Relaxed structures from a DFT study of one impact of a neutral 15 eV Ar atom on bare Ru(0001); incident along the normal, aimed at a point 0.1 Å from the middle of the widest gap between the top atoms, on a line that passes 1.46 Å from Ru at the top and 1.58 Å from Ru at the top

They can include metastable forms, forms that only their symmetry keeps from distorting, and reference structures, such as a clean host or a free molecule. Many lattices were held, and may come from another functional. Learned potentials proposed many of the starting structures, and made any amorphous part.

A slab (140 Ru atoms), relaxed in r2SCAN with the first 28 atoms held:
140
Lattice="9.3427 -10.788 0 14.014 2.697 0 0 0 22.4" pbc="T T F"
Ru 10.121 -9.439 2
Ru 14.793 -9.439 2
Ru 7.786 -8.091 2
Ru 12.457 -8.091 2
Ru 17.128 -8.091 2
Ru 21.8 -8.091 2
Ru 10.121 -6.742 2
Ru 14.793 -6.742 2
Ru 19.464 -6.742 2
Ru 7.786 -5.394 2
Ru 12.457 -5.394 2
Ru 17.128 -5.394 2
Ru 5.45 -4.045 2
Ru 10.121 -4.045 2
Ru 14.793 -4.045 2
Ru 19.464 -4.045 2
Ru 3.114 -2.697 2
Ru 7.786 -2.697 2
Ru 12.457 -2.697 2
Ru 17.128 -2.697 2
Ru 5.45 -1.348 2
Ru 10.121 -1.348 2
Ru 14.793 -1.348 2
Ru 3.114 0 2
Ru 7.786 0 2
Ru 12.457 0 2
Ru 10.121 1.349 2
Ru 14.793 1.349 2
Ru 8.564 -9.439 4.047
Ru 13.235 -9.439 4.046
Ru 10.9 -8.091 4.046
Ru 15.571 -8.091 4.047
Ru 20.243 -8.091 4.047
Ru 8.564 -6.742 4.047
Ru 13.235 -6.742 4.047
Ru 17.907 -6.742 4.047
Ru 6.228 -5.394 4.047
Ru 10.9 -5.394 4.047
Ru 15.571 -5.394 4.047
Ru 20.243 -5.394 4.047
Ru 3.893 -4.045 4.047
Ru 8.564 -4.045 4.047
Ru 13.236 -4.045 4.047
Ru 17.907 -4.045 4.046
Ru 6.229 -2.697 4.046
Ru 10.9 -2.697 4.047
Ru 15.571 -2.697 4.046
Ru 3.893 -1.348 4.046
Ru 8.564 -1.348 4.047
Ru 13.236 -1.348 4.047
Ru 1.557 0 4.046
Ru 6.229 0 4.047
Ru 10.9 0 4.047
Ru 15.571 0 4.046
Ru 8.564 1.349 4.047
Ru 13.236 1.349 4.047
Ru 10.121 -9.439 6.197
Ru 14.792 -9.439 6.196
Ru 7.785 -8.09 6.196
Ru 12.457 -8.09 6.197
Ru 17.128 -8.09 6.196
Ru 21.799 -8.09 6.196
Ru 10.121 -6.742 6.197
Ru 14.792 -6.742 6.196
Ru 19.464 -6.742 6.197
Ru 7.785 -5.393 6.196
Ru 12.457 -5.393 6.196
Ru 17.128 -5.393 6.197
Ru 5.45 -4.045 6.197
Ru 10.121 -4.045 6.197
Ru 14.792 -4.045 6.197
Ru 19.464 -4.045 6.197
Ru 3.114 -2.696 6.197
Ru 7.785 -2.696 6.197
Ru 12.457 -2.696 6.196
Ru 17.128 -2.696 6.197
Ru 5.45 -1.348 6.197
Ru 10.121 -1.348 6.197
Ru 14.792 -1.348 6.197
Ru 3.114 0.001 6.197
Ru 7.785 0.001 6.196
Ru 12.457 0.001 6.197
Ru 10.121 1.349 6.197
Ru 14.792 1.349 6.197
Ru 8.564 -9.439 8.349
Ru 13.235 -9.439 8.349
Ru 10.9 -8.091 8.349
Ru 15.571 -8.091 8.349
Ru 20.242 -8.091 8.349
Ru 8.564 -6.742 8.349
Ru 13.235 -6.742 8.349
Ru 17.907 -6.742 8.349
Ru 6.228 -5.394 8.349
Ru 10.9 -5.394 8.349
Ru 15.571 -5.394 8.349
Ru 20.242 -5.394 8.349
Ru 3.893 -4.045 8.349
Ru 8.564 -4.045 8.349
Ru 13.235 -4.045 8.349
Ru 17.907 -4.045 8.349
Ru 6.228 -2.697 8.349
Ru 10.9 -2.697 8.349
Ru 15.571 -2.697 8.349
Ru 3.893 -1.348 8.349
Ru 8.564 -1.348 8.349
Ru 13.235 -1.348 8.349
Ru 1.557 0 8.349
Ru 6.228 0 8.349
Ru 10.9 0 8.349
Ru 15.571 0 8.349
Ru 8.564 1.349 8.349
Ru 13.235 1.349 8.349
Ru 10.121 -9.439 10.396
Ru 14.792 -9.439 10.396
Ru 7.785 -8.091 10.396
Ru 12.457 -8.091 10.396
Ru 17.128 -8.091 10.396
Ru 21.799 -8.091 10.396
Ru 10.121 -6.742 10.396
Ru 14.792 -6.742 10.396
Ru 19.464 -6.742 10.396
Ru 7.785 -5.394 10.396
Ru 12.457 -5.394 10.396
Ru 17.128 -5.394 10.396
Ru 5.45 -4.045 10.396
Ru 10.121 -4.045 10.396
Ru 14.792 -4.045 10.396
Ru 19.464 -4.045 10.396
Ru 3.114 -2.697 10.396
Ru 7.785 -2.697 10.396
Ru 12.457 -2.697 10.396
Ru 17.128 -2.697 10.396
Ru 5.45 -1.348 10.396
Ru 10.121 -1.348 10.396
Ru 14.792 -1.348 10.396
Ru 3.114 0 10.396
Ru 7.785 0 10.396
Ru 12.457 0 10.396
Ru 10.121 1.349 10.396
Ru 14.792 1.349 10.396
